Relaxed structures: amorphous Al61B39 oxynitride with 23% N

A learned potential made each cell by melting and quenching, and DFT then relaxed it at 0 K.

A cell of the glass, with its volume free (Al26B17N13O45), relaxed in r2SCAN+rVV10:
101
Lattice="10.2896 0 0 0 10.2896 0 0 0 10.2896" pbc="T T T"
O 0.342 2.267 0.077
Al 6.91 4.983 0.123
Al 0.341 0.402 0.189
O 0.574 6.575 0.192
O 8.765 4.54 0.258
O 2.921 3.078 0.358
N 3.11 7.75 0.443
O 4.836 9.499 0.633
Al 4.649 3.48 0.777
O 9.068 0.459 1.085
Al 9.977 5.398 1.166
N 8.12 7.969 1.241
B 3.825 8.742 1.171
Al 7.877 1.826 1.337
Al 1.468 2.869 1.3
O 6.514 3.43 1.281
O 0.565 9.14 1.275
Al 1.526 7.664 1.353
O 6.797 5.885 1.727
O 0.966 4.398 1.881
Al 9.199 9.304 2.034
Al 5.139 0.135 2.089
O 6.755 0.883 2.247
O 4.466 4.466 2.238
B 7.446 7.044 2.185
O 4.095 1.524 2.355
O 1.69 1.553 2.384
O 8.875 2.613 2.536
O 3.394 9.105 2.464
O 9.892 6.258 2.65
Al 6.366 4.5 2.857
B 2.887 1.31 2.98
O 1.957 7.036 2.969
O 5.798 9.364 3.331
Al 1.337 5.394 3.357
O 7.554 7.112 3.533
B 4.059 4.529 3.571
B 8.841 3.266 3.685
O 8.052 4.436 3.792
O 8.886 9.781 3.796
Al 7.197 0.231 3.897
O 2.78 4.575 3.953
Al 2.794 8.233 4.014
Al 8.917 6.097 4.115
O 2.901 0.944 4.329
N 5.265 4.522 4.373
B 5.506 8.908 4.598
O 1.344 9.436 4.639
O 9.739 2.853 4.711
O 7.059 1.786 4.82
N 0.267 5.115 4.926
N 4.381 8.218 5.018
B 2.003 0.285 5.12
B 0.341 3.728 5.231
O 9.581 7.45 5.164
Al 9.793 9.185 5.319
O 6.55 9.483 5.35
B 5.467 4.647 5.743
O 2.284 7.086 5.694
Al 0.653 6.636 5.915
B 6.722 2.206 6.047
O 1.399 3.245 6.125
O 6.623 3.741 6.246
Al 3.94 6.983 6.251
N 1.862 0.711 6.496
B 1.942 2.08 6.765
N 4.931 5.47 6.767
O 8.672 9.784 6.811
Al 6.932 10.022 6.935
O 0.331 8.765 7.062
N 6.478 1.457 7.218
N 8.135 5.53 7.159
B 7.199 4.449 7.358
B 9.436 5.083 7.599
O 0.212 6.092 7.553
Al 1.468 4.106 7.87
N 6.442 8.532 7.874
B 9.484 9.303 7.946
O 2.473 2.568 7.966
Al 7.671 7.129 7.956
Al 1.477 9.919 8.006
N 9.939 3.863 8.076
B 5.279 8.121 8.284
N 4.108 7.471 8.366
O 2.565 5.25 8.458
Al 4.267 5.466 8.517
O 6.946 3.967 8.598
O 1.878 8.217 8.716
O 10.14 0.023 8.753
Al 6.454 2.227 8.84
Al 0.382 7.271 8.881
N 8.981 8.104 8.883
B 3.053 7.82 9.35
O 2.173 0.406 9.527
Al 3.194 1.818 9.455
Al 9.282 3.106 9.562
O 7.294 6.627 9.637
O 4.936 2.087 9.692
O 7.901 2.014 9.817
O 5.092 4.887 9.942
B 8.125 7.69 10.145

A cell of the glass, with its volume free (Al27B17N14O45), relaxed in r2SCAN+rVV10:
103
Lattice="10.4229 0 0 0 10.4229 0 0 0 10.4229" pbc="T T T"
N 9.962 0.462 0.032
O 0.967 5.816 0.031
O 3.017 3.81 0.22
Al 1.135 7.582 0.181
B 6.855 8.939 0.212
Al 1.663 2.867 0.463
N 7.066 7.395 0.581
Al 5.43 1.013 0.745
N 2.757 8.57 0.673
B 0.086 5.155 0.764
Al 2.988 10.401 0.9
O 9.184 5.621 0.986
N 6.218 9.834 1.024
O 1.652 1.166 1.104
Al 7.787 4.37 1.096
B 0.358 0.461 1.203
N 5.931 2.789 1.153
Al 8.936 7.43 1.27
O 0.443 3.943 1.356
N 6.235 5.213 1.588
B 6.223 6.632 1.606
B 5.429 4.019 1.867
O 4.152 0.577 2.146
N 8.69 3.207 2.198
N 0.786 7.397 2.216
Al 2.461 8.166 2.447
B 10.078 3.316 2.454
O 5.717 7.497 2.545
N 0.196 10.372 2.517
O 8.396 8.424 2.6
Al 6.687 9.194 2.67
O 4.452 3.886 2.788
O 7.675 0.407 3.083
B 0.363 6.611 3.225
B 3.596 0.559 3.41
Al 7.859 2.1 3.39
O 0.487 2.882 3.409
Al 9.106 9.833 3.369
B 1.19 0.099 3.545
N 2.522 9.887 3.505
O 3.321 7.471 3.78
N 10.218 5.892 4.129
Al 4.767 2.997 4.204
O 3.904 1.465 4.343
Al 5.128 7.522 4.338
O 6.538 2.865 4.389
O 6.25 8.998 4.369
O 0.844 0.656 4.744
O 5.482 5.894 4.81
O 8.87 2.276 4.903
Al 0.221 2.384 5.107
B 9.839 5.035 5.117
Al 2.736 8.615 5.059
O 9.109 9.637 5.115
Al 7.709 3.357 5.647
O 8.488 4.964 5.613
Al 7.423 9.215 5.745
O 4.581 3.92 5.759
O 0.281 4.132 5.801
B 5.437 5.096 5.841
N 4.277 8.275 5.929
O 1.266 8.66 6.026
Al 0.026 10.103 6.202
O 7.578 7.645 6.322
O 7.079 0.074 6.807
O 0.273 1.437 6.81
O 2.319 2.565 6.792
O 6.293 5.177 6.932
Al 8.126 6.218 6.983
Al 3.944 3.04 7.168
B 4.47 8.642 7.165
B 1.603 1.515 7.264
O 7.468 2.776 7.301
O 10.041 6.417 7.328
O 4.774 1.489 7.455
Al 0.41 4.778 7.525
Al 0.648 7.854 7.538
Al 6.529 1.288 7.803
O 10.045 9.303 7.81
O 2.144 0.477 7.953
O 2.023 4.943 8.041
B 8.619 2.957 8.134
O 9.299 4.1 8.107
Al 3.811 0.36 8.43
N 4.435 9.064 8.432
O 4.572 3.988 8.49
Al 5.891 5.189 8.737
O 7.343 6.37 8.717
O 8.894 1.819 8.836
O 1.813 7.721 8.864
Al 3.196 4.85 9.299
N 7.532 8.884 9.348
O 4.362 6.28 9.416
Al 9.252 9.513 9.389
O 0.611 2.543 9.535
B 7.353 7.465 9.531
Al 3.523 7.875 9.466
O 6.368 1.642 9.564
B 10.034 1.641 9.627
O 7.044 4.004 9.751
O 3.945 0.785 10.119
B 6.422 2.848 10.237
O 9.902 8.155 10.392

A cell of the glass, with its volume free (Al26B17N13O45), relaxed in r2SCAN+rVV10:
101
Lattice="10.1996 0 0 0 10.1996 0 0 0 10.1996" pbc="T T T"
B 5.915 4.418 0.163
O 4.122 7.91 0.292
Al 5.92 7.275 0.431
B 0.874 1.435 0.632
Al 2.481 7.771 0.94
O 6.919 4.214 1.062
O 7.565 7.354 1.245
Al 8.477 8.825 1.217
O 9.916 1.766 1.294
O 7.539 0.212 1.41
O 1.977 1.859 1.445
Al 9.871 5.93 1.376
Al 3.401 0.685 1.679
O 0.736 4.516 1.719
O 5.19 0.436 1.916
B 6.414 0.976 1.861
O 1.046 7.133 1.934
O 5.526 6.471 2.023
O 2.414 9.329 1.976
O 3.225 6.312 2.231
B 6.801 3.649 2.354
Al 0.877 2.929 2.511
Al 8.891 0.979 2.613
N 6.881 2.2 2.568
N 9.5 9.281 2.668
Al 1.801 5.45 2.826
Al 7.205 6.264 2.774
B 4.426 6.645 2.78
N 9 6.055 2.991
Al 0.995 8.68 2.982
O 6.716 4.57 3.335
O 3.454 1.525 3.454
O 9.816 2.264 3.656
N 2.245 3.752 3.69
O 6.832 7.808 3.92
B 3.299 2.887 4.037
O 4.492 7.229 4.011
O 7.988 0.409 4.202
B 9.603 5.633 4.18
Al 8.405 8.872 4.186
Al 6.819 1.678 4.33
N 0.849 5.63 4.446
B 4.057 0.793 4.492
B 5.58 7.855 4.607
O 1.284 8.46 4.698
O 5.397 0.784 4.797
O 0.795 0.8 5.032
B 10.147 1.826 5.005
O 4.159 3.099 5.019
B 1.819 4.556 5.067
O 8.772 5.267 5.288
O 3.398 0.084 5.405
O 6.825 2.887 5.583
Al 1.641 6.961 5.648
O 2.812 5.539 5.686
N 8.689 8.2 5.866
N 5.417 8.428 5.895
N 9.598 2.56 6.131
O 1.572 3.636 6.127
Al 8.238 3.756 6.106
Al 1.737 9.869 6.062
Al 5.233 3.093 6.338
Al 4.98 0.045 6.528
O 2.788 8.035 6.568
B 9.862 8.208 6.715
B 0.478 3.182 6.819
Al 8.601 6.307 6.782
Al 7.094 8.605 6.752
B 4.175 8.033 6.972
N 0.175 6.894 7.107
O 4.986 4.486 7.314
Al 3.477 5.446 7.345
O 0.287 9.33 7.251
O 2.16 0.829 7.411
O 7.668 4.804 7.401
N 6.966 0.054 7.45
N 5.082 1.714 7.529
O 4.578 6.812 7.616
O 7.262 7.152 7.711
Al 6.155 5.757 7.917
O 4.302 9.231 7.852
B 6.365 1.215 8.028
O 0.491 3.437 8.184
B 1.882 1.369 8.574
B 1.764 3.862 8.601
N 2.224 5.183 8.643
Al 0.868 6.447 8.806
O 2.571 2.683 8.864
Al 0.46 9.389 9.047
Al 4.326 2.228 9.186
O 6.771 1.511 9.322
Al 7.47 10.073 9.302
N 1.039 0.819 9.58
O 1.503 8.028 9.591
Al 4.545 9.335 9.553
O 5.959 5.685 9.698
O 6.244 8.886 9.81
O 9.003 9.276 9.752
O 9.766 6.123 9.891
O 3.887 0.7 10.06
O 4.929 3.542 10.12

A cell of the glass, with its volume free (Al27B17N14O45), relaxed in r2SCAN+rVV10:
103
Lattice="10.3527 0 0 0 10.3527 0 0 0 10.3527" pbc="T T T"
B 3.347 0.793 0.397
O 2.595 2.021 0.421
B 4.372 6.487 0.424
Al 7.938 9.819 0.528
O 8.826 1.038 0.635
Al 5.026 2.875 0.604
Al 0.236 4.41 0.563
O 3.437 7.61 0.619
O 4.72 1.12 0.738
O 7.335 6.085 0.676
O 6.788 3.059 0.864
B 3.193 4.558 0.951
O 2.639 9.995 1.011
Al 8.982 6.468 1.132
O 1.862 4.576 1.226
O 0.477 2.485 1.39
O 9.158 4.673 1.61
N 3.966 3.732 1.908
O 4.707 6.339 1.962
Al 9.628 1.431 2.112
Al 2.215 2.845 2.191
Al 7.71 3.85 2.21
O 5.21 9.291 2.193
O 9.597 7.466 2.341
Al 4.11 8.023 2.315
O 7.916 9.668 2.384
Al 1.912 10.022 2.572
N 0.157 0.027 3.009
O 8.47 2.425 2.962
Al 4.815 4.936 3.034
O 2.66 1.232 3.07
Al 9.353 8.865 3.234
O 2.451 8.479 3.267
O 6.494 4.472 3.401
Al 6.365 9.773 3.357
O 1.565 3.531 3.649
N 6.257 1.018 4.338
O 4.278 7.762 4.266
B 0.2 0.576 4.41
B 2.693 1.115 4.478
Al 7.946 1.793 4.512
O 10.026 4.73 4.544
B 2.861 7.845 4.496
B 0.931 4.237 4.575
N 6.611 8.412 4.62
O 4.469 5.104 4.84
O 9.37 0.888 4.974
O 9.581 8.34 5.015
N 1.463 0.709 5.105
O 3.857 1.161 5.145
B 5.204 1.546 5.137
B 5.384 8.017 5.145
Al 6.167 4.381 5.296
N 7.717 3.316 5.6
N 2.175 7.259 5.555
Al 7.966 7.863 5.672
O 1.683 4.444 5.774
Al 8.945 4.63 5.874
Al 3.05 5.569 5.998
N 5.481 2.622 6.164
N 7.758 6.065 6.182
Al 0.638 8.181 6.241
B 6.946 2.433 6.431
O 5.062 7.819 6.481
B 1.333 0.725 6.597
O 7.498 1.372 7.032
N 0.954 9.804 7.181
O 1.592 1.889 7.253
O 9.925 4.093 7.258
O 6.005 4.862 7.291
O 7.909 8.785 7.256
Al 1.475 3.635 7.426
B 7.001 5.784 7.361
B 4.663 8.693 7.503
O 5.321 9.946 7.635
Al 4.843 3.506 7.664
N 3.294 4.468 7.668
O 10.118 7.318 7.677
Al 7.079 10.235 7.751
O 3.742 8.283 8.342
B 9.661 3.569 8.528
Al 8.583 7.747 8.482
O 7.362 6.396 8.618
B 0.854 9.824 8.608
O 2.144 6.16 8.743
B 3.131 5.276 8.88
O 8.447 3.203 8.981
O 5.177 2.556 9.102
Al 0.775 7.013 9.114
Al 5.147 0.704 9.279
N 0.564 3.523 9.255
O 3.452 0.241 9.37
O 0.448 0.494 9.364
O 1.259 8.675 9.386
N 6.938 0.348 9.542
Al 2.996 8.889 9.817
B 6.668 6.435 9.947
O 5.438 6.916 9.911
Al 0.989 1.944 10.04
Al 7.691 2.02 10.011
O 8.575 8.364 10.101
N 3.86 5.14 10.17
O 10.191 6.096 10.233

A cell of the glass, with its volume free (Al26B17N13O45), relaxed in r2SCAN+rVV10:
101
Lattice="10.2067 0 0 0 10.2067 0 0 0 10.2067" pbc="T T T"
O 8.475 4.968 0.018
Al 4.951 5.589 0.104
Al 3.39 7.841 0.145
O 4.937 1.689 0.235
O 0.717 5.266 0.198
O 4.457 9.271 0.316
O 1.972 0.337 0.476
B 9.594 5.652 0.498
B 9.611 2.604 0.643
Al 8.654 9.085 0.682
N 7.344 0.265 0.808
N 8.123 2.508 0.799
N 2.521 3.204 0.813
O 1.736 7.872 0.882
O 5.652 4.245 1.059
Al 4.299 3.048 1.215
Al 6.003 9.283 1.294
N 3.66 6.302 1.366
O 9.551 6.654 1.396
Al 1.651 6.233 1.488
O 7.294 8.066 1.463
Al 7.36 4.031 1.609
B 8.019 1.238 1.651
Al 1.356 9.369 1.693
N 0.156 2.729 1.873
B 1.656 2.868 1.926
O 9.827 9.249 2.067
Al 8.154 6.992 2.522
B 4.353 6.401 2.697
O 5.369 9.96 2.733
O 7.902 5.273 2.773
N 8.64 1.176 2.909
O 5.678 6.268 2.874
O 4.447 2.524 3.015
O 1.205 5.658 3.134
O 2.32 9.22 3.105
B 9.527 2.308 3.157
O 6.677 3.26 3.209
N 2.11 2.851 3.289
B 5.722 2.389 3.601
Al 9.124 9.761 3.756
O 8.305 8.065 3.948
B 5.637 0.072 3.976
B 3.269 2.502 3.977
Al 0.951 4.001 4.008
Al 6.554 4.945 3.983
O 3.665 6.597 3.952
O 5.922 1.334 4.432
N 9.673 3.033 4.369
Al 2.038 6.333 4.538
Al 2.005 9.307 4.758
O 5.645 9.241 4.926
O 0.39 9.942 4.855
O 5.173 4.666 4.985
O 3.404 2.195 5.255
O 1.731 4.822 5.433
Al 7.263 8.474 5.432
O 7.708 4.7 5.479
Al 4.783 6.255 5.509
O 6.636 6.739 5.531
O 8.207 9.992 5.45
O 1.844 7.677 5.65
O 3.319 9.944 5.753
Al 9.003 3.599 5.935
B 4.589 9.27 6
B 7.292 5.727 6.316
O 4.425 7.913 6.323
Al 9.697 10.142 6.378
Al 3.741 1.352 6.801
B 1.208 4.622 6.767
O 10.087 4.695 6.79
O 3.622 5.818 6.874
Al 2.917 7.464 7.112
O 5.093 10.184 7.059
O 6.843 8.651 7.309
O 9.757 8.667 7.366
N 0.115 1.206 7.487
O 4.732 2.584 7.519
B 6.344 9.939 7.622
O 8.615 2.983 7.656
N 7.429 5.792 7.687
N 2.029 4.364 7.914
B 3.36 4.863 7.879
B 9.693 2.222 8.178
O 6.946 0.588 8.413
O 2.814 0.893 8.398
B 5.142 3.465 8.416
Al 7.857 4.32 8.63
Al 6.988 7.324 8.558
O 2.801 7.8 8.738
B 9.454 8.765 8.654
N 4.358 4.575 8.884
O 6.456 3.286 8.979
Al 1.062 0.742 9.082
O 8.455 8.047 9.335
N 0.086 2.508 9.541
Al 1.505 3.789 9.6
O 10 9.654 9.584
O 5.691 7.032 9.682
Al 6.737 1.631 9.813
Al 3.61 0.571 9.989

A cell of the glass, with its volume free (Al27B17N14O45), relaxed in r2SCAN+rVV10:
103
Lattice="10.4347 0 0 0 10.4347 0 0 0 10.4347" pbc="T T T"
O 5.527 4.61 0.093
B 0.435 3.215 0.359
O 9.627 3.904 0.47
Al 4.365 5.851 0.7
N 9.25 0.374 0.788
O 3.335 4.325 0.78
N 5.92 7.424 0.754
Al 4.576 3.048 0.854
O 3.798 9.505 0.934
N 3.507 1.528 1.185
O 1.002 8.297 1.152
B 2.12 1.633 1.37
O 1.244 5.891 1.378
N 1.171 2.813 1.542
O 7.115 2.628 1.637
B 3.862 0.178 1.693
Al 10.412 9.616 1.671
O 1.398 0.518 1.793
Al 2.021 4.435 1.886
Al 8.12 1.195 1.978
O 9.144 8.18 2.002
Al 8.694 3.927 2.11
Al 0.039 6.973 2.187
B 5.659 7.069 2.227
N 4.506 6.291 2.439
O 5.072 3.434 2.597
N 7.098 10.276 2.604
O 9.555 5.367 2.796
B 5.827 0.008 2.904
O 9.252 2.342 2.862
B 6.457 3.181 2.866
Al 0.378 1.493 3.017
O 7.214 4.45 3.019
Al 7.81 8.637 3.045
N 4.497 0.062 3.075
O 6.525 7.465 3.219
O 10.23 10.211 3.377
O 2.628 4.377 3.547
Al 4.367 4.869 3.502
O 6.61 2.405 4.108
N 0.15 7.124 4.089
B 9.687 5.843 4.154
O 1.301 1.952 4.498
Al 7.051 4.994 4.674
O 8.449 8.791 4.688
Al 10.244 9.048 4.807
Al 1.734 3.672 4.927
O 8.417 6.089 4.929
Al 4.39 9.932 4.864
B 0.929 6.333 4.997
N 0.282 4.979 5.12
N 5.276 5.172 5.106
O 1.676 9.159 5.118
B 7.412 2.451 5.218
B 2.559 8.082 5.353
N 3.939 8.245 5.376
O 5.952 10.129 5.484
O 7.99 3.726 5.568
O 2.03 6.792 5.633
Al 1.517 0.55 5.678
O 3.387 0.614 5.859
Al 5.028 6.88 5.876
Al 8.22 7.589 5.906
O 10.287 0.031 5.992
N 7.65 1.395 6.092
B 6.954 0.164 6.206
O 2.816 3.693 6.251
Al 9.563 4.182 6.413
Al 4.326 4.426 6.59
O 6.604 7.397 6.601
O 9.716 7.784 6.756
O 10.165 2.613 6.882
Al 9.121 0.863 6.995
B 3.311 0.907 7.217
O 4.209 6.064 7.32
O 7.493 9.839 7.279
O 1.969 1.138 7.489
O 5.383 3.417 7.521
O 9.634 5.23 7.849
Al 0.112 6.926 7.983
Al 6.529 8.543 8.016
O 4.307 0.761 8.098
Al 0.657 2.05 8.269
Al 3.473 7.222 8.393
O 1.74 7.525 8.375
O 4.817 8.379 8.606
N 9.784 0.827 8.694
B 5.944 3.17 8.679
O 7.149 3.718 9.119
B 5.092 0.937 9.213
O 7.427 7.912 9.346
O 0.958 3.139 9.55
O 5.296 2.29 9.629
Al 9.288 5.224 9.635
O 10.356 6.61 9.737
O 5.78 10.418 9.831
B 9.434 0.565 9.932
B 6.811 4.696 10.072
O 3.293 6.796 10.11
N 7.708 5.729 10.381
Al 1.532 7.095 10.414
B 7.077 7.064 10.365
Al 5.05 8.867 10.371
